Relaxed structures from a DFT study of Mo on an outer site of N in free-standing monolayer MoSi2N4

They can include metastable forms and reference structures, such as a clean host or a free molecule. Learned potentials proposed many of the starting structures, and made any amorphous part.

A slab (Mo37N143Si72, charge -2, net moment 1 μB), relaxed in HSE06:
252
Lattice="17.2989 0 0 -8.6494 14.9813 0 0 0 23" pbc="T T F"
N 1.441 0.833 7.409
N 4.319 0.834 7.395
N 7.203 0.833 7.377
N 10.091 0.832 7.369
N 12.978 0.833 7.377
N 15.863 0.834 7.395
N 0.002 3.324 7.395
N 2.881 3.324 7.395
N 5.763 3.328 7.377
N 8.648 3.328 7.365
N 11.533 3.328 7.365
N 14.419 3.328 7.377
N -1.44 5.822 7.377
N 1.441 5.82 7.384
N 4.323 5.822 7.377
N 7.206 5.826 7.365
N 10.091 5.826 7.362
N 12.975 5.826 7.365
N -2.883 8.324 7.369
N 0 8.321 7.375
N 2.882 8.321 7.375
N 5.766 8.324 7.369
N 8.649 8.325 7.365
N 11.533 8.325 7.365
N -4.328 10.824 7.377
N -1.444 10.822 7.375
N 1.441 10.82 7.375
N 4.326 10.821 7.375
N 7.21 10.824 7.377
N 10.091 10.824 7.377
N -5.771 13.322 7.395
N -2.889 13.32 7.384
N -0.002 13.318 7.375
N 2.885 13.318 7.375
N 5.772 13.32 7.384
N 8.653 13.321 7.395
Si 0.002 1.664 7.922
Si 2.881 1.664 7.922
Si 5.762 1.665 7.897
Si 8.648 1.664 7.882
Si 11.534 1.665 7.882
Si 14.419 1.665 7.897
Si -1.44 4.159 7.897
Si 1.441 4.157 7.908
Si 4.323 4.158 7.897
Si 7.206 4.161 7.88
Si 10.091 4.161 7.875
Si 12.975 4.161 7.88
Si -2.882 6.658 7.881
Si 0 6.656 7.891
Si 2.882 6.656 7.891
Si 5.765 6.658 7.882
Si 8.649 6.659 7.875
Si 11.533 6.659 7.875
Si -4.325 9.157 7.881
Si -1.442 9.155 7.885
Si 1.441 9.154 7.888
Si 4.325 9.155 7.885
Si 7.208 9.157 7.882
Si 10.091 9.157 7.88
Si -5.768 11.656 7.897
Si -2.886 11.654 7.891
Si -0.001 11.653 7.888
Si 2.884 11.653 7.888
Si 5.768 11.654 7.891
Si 8.651 11.655 7.897
Si 1.441 14.149 7.885
Si -7.208 14.152 7.922
Si -4.329 14.151 7.908
Si -1.445 14.15 7.891
Si 4.327 14.15 7.891
Si 7.212 14.152 7.908
N 5.757 1.667 9.623
N 8.648 1.662 9.608
N 11.535 1.665 9.608
N 14.421 1.667 9.623
N -1.437 4.156 9.623
N 1.44 4.155 9.634
N 4.322 4.153 9.623
N 7.209 4.162 9.606
N 10.089 4.162 9.602
N 12.974 4.16 9.606
N -2.884 6.66 9.608
N 0.001 6.654 9.617
N 2.884 6.657 9.617
N 5.763 6.66 9.608
N 8.649 6.657 9.602
N 11.534 6.66 9.602
N -4.324 9.155 9.608
N -1.44 9.157 9.612
N 1.44 9.156 9.614
N 4.324 9.154 9.612
N 7.209 9.157 9.608
N 10.089 9.157 9.606
N -5.769 11.659 9.623
N -2.887 11.655 9.617
N -0.001 11.651 9.614
N 2.885 11.654 9.615
N 5.766 11.655 9.617
N 8.654 11.656 9.623
N 1.44 14.15 9.612
N 4.327 14.148 9.617
N -4.332 14.152 9.634
N -1.443 14.151 9.617
N 7.216 14.154 9.634
N 0.005 1.66 9.651
N 2.879 1.663 9.651
N -7.209 14.156 9.651
Mo 8.649 0.001 10.842
Mo 11.532 0.001 10.842
Mo 7.209 2.499 10.839
Mo 10.091 2.498 10.834
Mo 12.973 2.499 10.839
Mo 5.769 4.994 10.839
Mo 8.65 4.995 10.832
Mo 11.531 4.995 10.832
Mo 14.413 4.994 10.839
Mo -4.326 7.49 10.834
Mo -1.443 7.491 10.842
Mo 1.441 7.49 10.847
Mo 4.325 7.491 10.842
Mo 7.209 7.49 10.834
Mo 10.091 7.49 10.832
Mo -2.884 9.987 10.842
Mo 0 9.988 10.844
Mo 2.883 9.988 10.844
Mo 5.766 9.987 10.842
Mo 8.65 9.985 10.839
Mo 11.532 9.985 10.839
Mo -1.442 12.485 10.846
Mo 1.441 12.485 10.844
Mo 4.325 12.485 10.846
Mo 0.003 0.002 10.886
Mo 2.88 0.002 10.886
Mo 5.766 0.001 10.853
Mo 14.415 0.002 10.853
Mo -1.438 2.495 10.869
Mo 1.442 2.494 10.886
Mo 4.32 2.495 10.869
Mo -0.001 4.993 10.853
Mo 2.884 4.994 10.853
Mo -7.208 12.489 10.869
Mo -4.326 12.484 10.853
Mo 7.209 12.484 10.853
N 0.009 1.658 12.134
N 2.875 1.66 12.134
N 5.78 1.671 12.075
N 8.653 1.667 12.066
N 11.53 1.669 12.066
N 14.399 1.671 12.075
N -1.453 4.173 12.075
N 1.44 4.174 12.088
N 4.337 4.171 12.075
N 7.215 4.166 12.065
N 10.089 4.165 12.061
N 12.968 4.164 12.065
N -2.89 6.662 12.066
N -0.003 6.66 12.076
N 2.887 6.663 12.076
N 5.77 6.661 12.066
N 8.651 6.656 12.061
N 11.532 6.658 12.061
N -4.326 9.148 12.066
N 10.089 9.149 12.065
N -1.441 9.156 12.071
N 1.44 9.157 12.074
N 4.325 9.153 12.071
N 7.21 9.151 12.066
N -5.762 11.637 12.075
N -2.883 11.649 12.076
N 5.763 11.649 12.076
N 8.646 11.634 12.075
N 0 11.65 12.074
N 2.884 11.653 12.074
N -4.316 14.142 12.088
N 4.32 14.148 12.076
N 7.2 14.145 12.087
N -7.209 14.161 12.134
N -1.436 14.151 12.076
N 1.44 14.151 12.071
Si 5.788 1.667 13.806
Si 8.656 1.666 13.796
Si 11.525 1.666 13.796
Si 14.393 1.667 13.806
Si -1.455 4.18 13.806
Si 1.441 4.17 13.824
Si 4.338 4.18 13.806
Si 7.213 4.165 13.796
Si 10.091 4.163 13.791
Si 12.969 4.165 13.796
Si -2.888 6.664 13.796
Si -0.002 6.662 13.809
Si 2.885 6.662 13.809
Si 5.771 6.664 13.796
Si 8.651 6.658 13.791
Si 11.531 6.658 13.791
Si -4.323 9.148 13.796
Si 7.205 9.149 13.796
Si 10.091 9.149 13.796
Si -1.441 9.156 13.802
Si 1.441 9.156 13.804
Si 4.324 9.156 13.802
Si -5.757 11.632 13.806
Si -2.881 11.649 13.808
Si 5.764 11.649 13.808
Si 8.64 11.632 13.806
Si 0.001 11.652 13.804
Si 2.882 11.652 13.804
Si -4.318 14.145 13.824
Si -1.438 14.149 13.808
Si 1.441 14.149 13.802
Si 4.32 14.149 13.808
Si 7.201 14.145 13.824
Si 0.011 1.658 13.907
Si 2.872 1.659 13.907
Si -7.208 14.161 13.907
N 4.391 0.825 14.313
N 7.231 0.834 14.31
N 10.091 0.833 14.306
N 12.951 0.833 14.31
N 15.79 0.825 14.313
N 5.781 3.338 14.306
N 8.655 3.332 14.301
N 11.527 3.332 14.301
N 14.401 3.338 14.306
N -0.027 3.391 14.313
N 2.91 3.391 14.313
N -1.455 5.846 14.31
N 1.441 5.846 14.317
N 4.337 5.846 14.31
N 7.213 5.83 14.301
N 10.091 5.826 14.299
N 12.969 5.829 14.301
N -2.883 8.323 14.306
N -0.001 8.329 14.312
N 2.883 8.329 14.312
N 5.766 8.323 14.306
N 8.649 8.317 14.301
N 11.533 8.317 14.301
N -4.314 10.799 14.31
N -1.438 10.817 14.312
N 1.441 10.82 14.311
N 4.32 10.817 14.311
N 7.197 10.799 14.31
N 10.091 10.803 14.306
N -5.726 13.263 14.313
N -2.867 13.307 14.316
N 0.005 13.315 14.311
N 2.878 13.315 14.311
N 5.749 13.307 14.316
N 8.609 13.262 14.313
Mo 1.442 0.832 15.638

A slab (Mo37N143Si72, net moment 3 μB), relaxed in rev-vdW-DF2:
252
Lattice="17.4158 0 0 -8.7079 15.0825 0 0 0 23" pbc="T T F"
N 1.451 0.838 7.413
N 4.35 0.839 7.403
N 7.254 0.838 7.393
N 10.159 0.837 7.388
N 13.065 0.838 7.393
N 15.968 0.839 7.403
N 0.001 3.348 7.403
N 2.901 3.348 7.403
N 5.803 3.35 7.392
N 8.707 3.351 7.385
N 11.611 3.351 7.384
N 14.515 3.35 7.392
N -1.45 5.863 7.393
N 1.451 5.862 7.396
N 4.353 5.863 7.393
N 7.256 5.865 7.384
N 10.159 5.865 7.382
N 13.063 5.865 7.384
N -2.902 8.379 7.388
N 0 8.378 7.392
N 2.902 8.378 7.392
N 5.805 8.379 7.388
N 8.708 8.38 7.385
N 11.611 8.38 7.385
N -4.356 10.895 7.393
N -1.453 10.894 7.392
N 1.451 10.893 7.392
N 4.355 10.894 7.392
N 7.258 10.895 7.393
N 10.159 10.895 7.392
N -5.808 13.409 7.404
N -2.906 13.408 7.397
N -0.001 13.407 7.392
N 2.904 13.407 7.392
N 5.808 13.409 7.397
N 8.71 13.409 7.404
Si 0.001 1.675 7.912
Si 2.902 1.675 7.912
Si 5.803 1.676 7.897
Si 8.707 1.676 7.888
Si 11.611 1.676 7.888
Si 14.515 1.676 7.897
Si -1.451 4.188 7.897
Si 1.451 4.187 7.903
Si 4.353 4.188 7.897
Si 7.256 4.189 7.886
Si 10.159 4.189 7.883
Si 13.062 4.189 7.886
Si -2.902 6.703 7.888
Si 0 6.702 7.894
Si 2.902 6.702 7.894
Si 5.805 6.703 7.888
Si 8.708 6.703 7.883
Si 11.611 6.703 7.883
Si -4.354 9.218 7.888
Si -1.452 9.217 7.891
Si 1.451 9.216 7.892
Si 4.354 9.217 7.891
Si 7.257 9.218 7.888
Si 10.159 9.218 7.887
Si -5.807 11.732 7.897
Si -2.904 11.732 7.894
Si -0.001 11.731 7.892
Si 2.903 11.731 7.892
Si 5.806 11.732 7.894
Si 8.709 11.732 7.897
Si -7.257 14.246 7.912
Si -4.356 14.246 7.903
Si -1.453 14.245 7.894
Si 1.451 14.245 7.891
Si 4.355 14.245 7.894
Si 7.259 14.246 7.903
N 5.801 1.678 9.641
N 8.708 1.675 9.631
N 11.611 1.675 9.631
N 14.518 1.678 9.641
N -1.451 4.185 9.641
N 1.451 4.185 9.647
N 4.353 4.185 9.641
N 7.257 4.19 9.63
N 10.159 4.19 9.627
N 13.062 4.19 9.63
N -2.902 6.703 9.631
N 0 6.702 9.637
N 2.902 6.702 9.637
N 5.805 6.703 9.631
N 8.708 6.703 9.627
N 11.61 6.703 9.627
N -4.354 9.218 9.631
N -1.451 9.217 9.634
N 1.451 9.216 9.636
N 4.354 9.217 9.634
N 7.256 9.218 9.631
N 10.159 9.217 9.63
N -5.809 11.734 9.641
N -2.904 11.732 9.638
N -0.001 11.731 9.636
N 2.903 11.731 9.636
N 5.806 11.732 9.637
N 8.712 11.734 9.641
N -4.358 14.247 9.647
N -1.453 14.245 9.638
N 1.451 14.244 9.634
N 4.355 14.245 9.637
N 7.26 14.247 9.647
N 0.002 1.674 9.658
N 2.9 1.675 9.658
N -7.257 14.247 9.658
Mo 0.001 0 10.904
Mo 2.902 0 10.904
Mo 5.806 0.001 10.886
Mo 8.708 0.001 10.88
Mo 11.61 0.001 10.88
Mo 14.512 0.001 10.886
Mo -1.45 2.513 10.897
Mo 1.451 2.513 10.904
Mo 4.353 2.513 10.897
Mo 7.259 2.516 10.877
Mo 10.159 2.515 10.874
Mo 13.06 2.516 10.877
Mo -0.002 5.028 10.886
Mo 2.904 5.028 10.886
Mo 5.808 5.028 10.877
Mo 8.709 5.028 10.873
Mo 11.609 5.028 10.873
Mo 14.51 5.028 10.877
Mo -4.355 7.541 10.874
Mo -1.452 7.541 10.88
Mo 1.451 7.541 10.883
Mo 4.355 7.541 10.88
Mo 7.258 7.541 10.874
Mo 10.159 7.54 10.873
Mo -2.903 10.054 10.88
Mo 0 10.055 10.881
Mo 2.903 10.055 10.881
Mo 5.806 10.054 10.88
Mo 8.709 10.052 10.877
Mo 11.61 10.052 10.877
Mo -7.257 12.57 10.898
Mo -4.355 12.567 10.886
Mo -1.452 12.569 10.883
Mo 1.451 12.569 10.881
Mo 4.354 12.569 10.883
Mo 7.257 12.567 10.886
N 5.816 1.68 12.128
N 8.711 1.679 12.122
N 11.607 1.679 12.122
N 14.502 1.68 12.128
N -1.46 4.197 12.128
N 1.451 4.195 12.134
N 4.363 4.197 12.128
N 7.261 4.192 12.121
N 10.159 4.191 12.118
N 13.057 4.192 12.121
N -2.907 6.705 12.121
N -0.002 6.705 12.128
N 2.905 6.705 12.128
N 5.809 6.705 12.121
N 8.709 6.702 12.118
N 11.609 6.702 12.118
N -4.355 9.213 12.122
N -1.452 9.217 12.126
N 1.451 9.218 12.127
N 4.355 9.217 12.126
N 7.257 9.213 12.121
N 10.159 9.212 12.121
N -5.803 11.719 12.128
N -2.902 11.728 12.129
N 0 11.731 12.127
N 2.902 11.731 12.127
N 5.805 11.728 12.128
N 8.706 11.719 12.128
N -4.349 14.242 12.134
N -1.449 14.245 12.129
N 1.451 14.246 12.126
N 4.351 14.245 12.129
N 7.251 14.241 12.134
N 0.011 1.67 12.163
N 2.892 1.67 12.163
N -7.257 14.257 12.163
Si -0.01 1.682 13.918
Si 2.912 1.682 13.919
Si 5.832 1.68 13.869
Si 8.716 1.678 13.865
Si 11.602 1.677 13.865
Si 14.486 1.68 13.87
Si -1.469 4.211 13.869
Si 1.451 4.202 13.876
Si 4.371 4.211 13.869
Si 7.264 4.194 13.864
Si 10.159 4.191 13.861
Si 13.055 4.194 13.864
Si -2.908 6.71 13.864
Si -0.002 6.709 13.872
Si 2.905 6.709 13.872
Si 5.811 6.71 13.864
Si 8.71 6.702 13.861
Si 11.609 6.702 13.861
Si -4.351 9.209 13.864
Si -1.451 9.217 13.869
Si 1.451 9.219 13.871
Si 4.353 9.218 13.869
Si 7.254 9.209 13.864
Si 10.159 9.209 13.864
Si -5.796 11.705 13.87
Si -2.899 11.726 13.873
Si 0.001 11.73 13.871
Si 2.901 11.73 13.871
Si 5.802 11.726 13.872
Si 8.698 11.705 13.869
Si -7.257 14.233 13.918
Si -4.344 14.239 13.877
Si -1.446 14.244 13.873
Si 1.451 14.244 13.869
Si 4.348 14.244 13.873
Si 7.246 14.239 13.877
N 4.411 0.832 14.376
N 7.277 0.838 14.373
N 10.159 0.837 14.37
N 13.041 0.838 14.373
N 15.907 0.832 14.376
N -0.023 3.404 14.375
N 2.926 3.404 14.376
N 5.817 3.359 14.371
N 8.712 3.354 14.366
N 11.606 3.353 14.366
N 14.501 3.359 14.371
N -1.462 5.883 14.373
N 1.451 5.88 14.376
N 4.364 5.883 14.373
N 7.26 5.868 14.366
N 10.159 5.865 14.364
N 13.058 5.868 14.366
N -2.902 8.38 14.37
N 0 8.383 14.373
N 2.903 8.383 14.373
N 5.805 8.38 14.369
N 8.707 8.374 14.366
N 11.611 8.374 14.366
N -4.344 10.875 14.373
N -1.448 10.891 14.373
N 1.451 10.893 14.373
N 4.35 10.891 14.373
N 7.246 10.875 14.373
N 10.159 10.879 14.371
N -5.772 13.36 14.376
N -2.89 13.4 14.377
N 0.004 13.405 14.373
N 2.899 13.405 14.373
N 5.793 13.4 14.376
N 8.674 13.36 14.376
Mo 1.451 0.838 15.618

A slab (Mo37N143Si72, charge -1, net moment 2 μB), relaxed in rev-vdW-DF2:
252
Lattice="17.4158 0 0 -8.7079 15.0825 0 0 0 23" pbc="T T F"
N 1.451 0.838 7.435
N 4.347 0.839 7.417
N 7.252 0.837 7.394
N 10.159 0.836 7.385
N 13.066 0.837 7.394
N 15.971 0.839 7.416
N 0.002 3.345 7.421
N 2.9 3.345 7.421
N 5.802 3.351 7.396
N 8.707 3.351 7.382
N 11.612 3.351 7.382
N 14.517 3.351 7.396
N -1.449 5.861 7.401
N 1.451 5.857 7.41
N 4.352 5.861 7.401
N 7.255 5.867 7.385
N 10.159 5.867 7.381
N 13.063 5.867 7.385
N -2.902 8.38 7.392
N 0 8.375 7.399
N 2.902 8.375 7.399
N 5.805 8.38 7.392
N 8.708 8.383 7.387
N 11.611 8.383 7.387
N -4.357 10.898 7.4
N -1.453 10.893 7.397
N 1.451 10.89 7.397
N 4.356 10.893 7.397
N 7.26 10.898 7.4
N 10.159 10.898 7.4
N -5.81 13.412 7.419
N -2.908 13.409 7.405
N -0.002 13.406 7.394
N 2.905 13.406 7.394
N 5.811 13.409 7.404
N 8.712 13.412 7.419
Si 0.002 1.674 7.944
Si 2.901 1.674 7.944
Si 5.802 1.676 7.911
Si 8.707 1.675 7.892
Si 11.611 1.675 7.892
Si 14.517 1.676 7.911
Si -1.45 4.186 7.916
Si 1.451 4.183 7.932
Si 4.352 4.186 7.916
Si 7.255 4.19 7.893
Si 10.159 4.19 7.887
Si 13.063 4.19 7.893
Si -2.902 6.703 7.899
Si 0.001 6.698 7.912
Si 2.902 6.698 7.912
Si 5.804 6.703 7.899
Si 8.707 6.705 7.89
Si 11.611 6.705 7.89
Si -4.354 9.219 7.9
Si -1.451 9.216 7.904
Si 1.451 9.214 7.906
Si 4.354 9.216 7.904
Si 7.257 9.219 7.9
Si 10.159 9.221 7.898
Si -5.808 11.735 7.916
Si -2.905 11.733 7.908
Si -0.001 11.73 7.904
Si 2.903 11.73 7.904
Si 5.807 11.733 7.908
Si 8.71 11.735 7.916
Si -7.257 14.248 7.944
Si -4.358 14.247 7.926
Si -1.454 14.245 7.905
Si 1.451 14.244 7.899
Si 4.356 14.245 7.905
Si 7.26 14.247 7.926
N 5.8 1.677 9.649
N 8.709 1.674 9.631
N 11.609 1.674 9.631
N 14.518 1.677 9.649
N 7.257 4.193 9.632
N 10.159 4.193 9.627
N 13.062 4.193 9.632
N -2.901 6.704 9.639
N 5.803 6.704 9.639
N 8.708 6.707 9.63
N 11.611 6.707 9.63
N -4.353 9.22 9.639
N -1.45 9.216 9.644
N 1.451 9.213 9.647
N 4.352 9.216 9.644
N 7.256 9.22 9.639
N 10.159 9.221 9.637
N -2.903 11.732 9.648
N 0 11.729 9.645
N 2.902 11.729 9.645
N 5.805 11.732 9.648
N -1.452 14.243 9.645
N 1.451 14.242 9.639
N 4.354 14.243 9.645
N 0.004 1.672 9.686
N 2.899 1.672 9.686
N -1.448 4.183 9.656
N 1.451 4.176 9.671
N 4.351 4.183 9.656
N 0.001 6.698 9.651
N 2.901 6.697 9.651
N -5.811 11.739 9.656
N 8.713 11.738 9.656
N -4.36 14.248 9.665
N 7.263 14.248 9.664
N -7.257 14.253 9.686
Mo -0.001 0.003 10.937
Mo 2.903 0.002 10.937
Mo 5.809 0.001 10.896
Mo 8.709 0.001 10.884
Mo 11.609 0.001 10.884
Mo 14.509 0.001 10.895
Mo 1.451 2.504 10.941
Mo 4.354 2.51 10.916
Mo 7.262 2.518 10.877
Mo 10.159 2.517 10.873
Mo 13.056 2.518 10.876
Mo 15.964 2.51 10.916
Mo -0.001 5.023 10.904
Mo 2.904 5.023 10.904
Mo 5.808 5.028 10.885
Mo 8.71 5.031 10.874
Mo 11.609 5.031 10.874
Mo 14.51 5.028 10.885
Mo -4.355 7.542 10.88
Mo -1.451 7.539 10.89
Mo 1.451 7.537 10.896
Mo 4.354 7.539 10.89
Mo 7.257 7.542 10.88
Mo 10.159 7.543 10.878
Mo -5.806 10.055 10.887
Mo -2.902 10.054 10.889
Mo 0 10.053 10.891
Mo 2.902 10.053 10.891
Mo 5.804 10.054 10.889
Mo 8.709 10.055 10.887
Mo -7.257 12.577 10.92
Mo -4.353 12.568 10.9
Mo -1.45 12.568 10.892
Mo 1.451 12.568 10.889
Mo 4.353 12.568 10.892
Mo 7.256 12.568 10.899
N 5.834 1.685 12.127
N 8.716 1.682 12.122
N 11.603 1.682 12.122
N 14.484 1.685 12.126
N -1.466 4.198 12.142
N 4.369 4.198 12.142
N 7.266 4.194 12.123
N 10.159 4.194 12.118
N 13.052 4.194 12.123
N -2.909 6.705 12.129
N -0.003 6.703 12.142
N 2.906 6.703 12.142
N 5.812 6.705 12.129
N 8.71 6.705 12.123
N 11.608 6.705 12.123
N -4.355 9.213 12.13
N -1.451 9.214 12.136
N 1.451 9.215 12.138
N 4.354 9.214 12.136
N 7.257 9.213 12.13
N 10.159 9.213 12.129
N -5.801 11.718 12.141
N -2.899 11.725 12.139
N 0.002 11.729 12.137
N 2.901 11.729 12.136
N 5.801 11.725 12.139
N 8.704 11.718 12.141
N -4.339 14.235 12.149
N -1.444 14.245 12.137
N 1.451 14.246 12.132
N 4.347 14.245 12.137
N 7.241 14.235 12.148
N -0.005 1.67 12.204
N 2.907 1.67 12.204
N 1.451 4.192 12.157
N -7.257 14.26 12.202
Si 5.856 1.677 13.867
Si 8.724 1.679 13.864
Si 11.595 1.679 13.864
Si 14.462 1.677 13.866
Si -1.469 4.204 13.887
Si 1.451 4.173 13.904
Si 4.372 4.204 13.887
Si 7.267 4.195 13.866
Si 10.159 4.195 13.86
Si 13.052 4.195 13.866
Si -2.909 6.709 13.872
Si -0.001 6.697 13.887
Si 2.904 6.697 13.887
Si 5.812 6.709 13.872
Si 8.71 6.707 13.864
Si 11.608 6.707 13.864
Si -4.352 9.213 13.872
Si -1.449 9.212 13.879
Si 1.451 9.212 13.882
Si 4.352 9.212 13.878
Si 7.255 9.213 13.872
Si 10.159 9.218 13.872
Si -5.796 11.721 13.884
Si -2.897 11.724 13.884
Si 0.002 11.726 13.88
Si 2.9 11.726 13.88
Si 5.799 11.724 13.884
Si 8.699 11.721 13.884
Si -4.334 14.241 13.899
Si -1.442 14.243 13.882
Si 1.451 14.242 13.875
Si 4.345 14.243 13.882
Si 7.236 14.241 13.898
Si -0.024 1.646 14.006
Si 2.926 1.645 14.006
Si -7.256 14.292 13.99
N 4.477 0.819 14.368
N 7.301 0.837 14.38
N 10.159 0.836 14.376
N 13.018 0.837 14.38
N 15.841 0.819 14.367
N -0.037 3.413 14.403
N 2.94 3.412 14.403
N 5.831 3.358 14.375
N 8.717 3.356 14.369
N 11.601 3.356 14.369
N 14.487 3.358 14.375
N -1.469 5.884 14.386
N 1.452 5.871 14.393
N 4.371 5.884 14.386
N 7.265 5.87 14.373
N 10.159 5.869 14.37
N 13.054 5.87 14.373
N -2.904 8.379 14.38
N 0 8.377 14.387
N 2.903 8.377 14.387
N 5.807 8.38 14.38
N 8.709 8.377 14.375
N 11.61 8.377 14.375
N -4.343 10.875 14.384
N -1.444 10.884 14.386
N 1.451 10.887 14.386
N 4.347 10.884 14.385
N 7.246 10.875 14.384
N 10.159 10.884 14.382
N -5.763 13.364 14.392
N -2.876 13.39 14.392
N 0.008 13.4 14.384
N 2.895 13.4 14.383
N 5.779 13.39 14.391
N 8.666 13.365 14.391
Mo 1.45 0.953 15.619
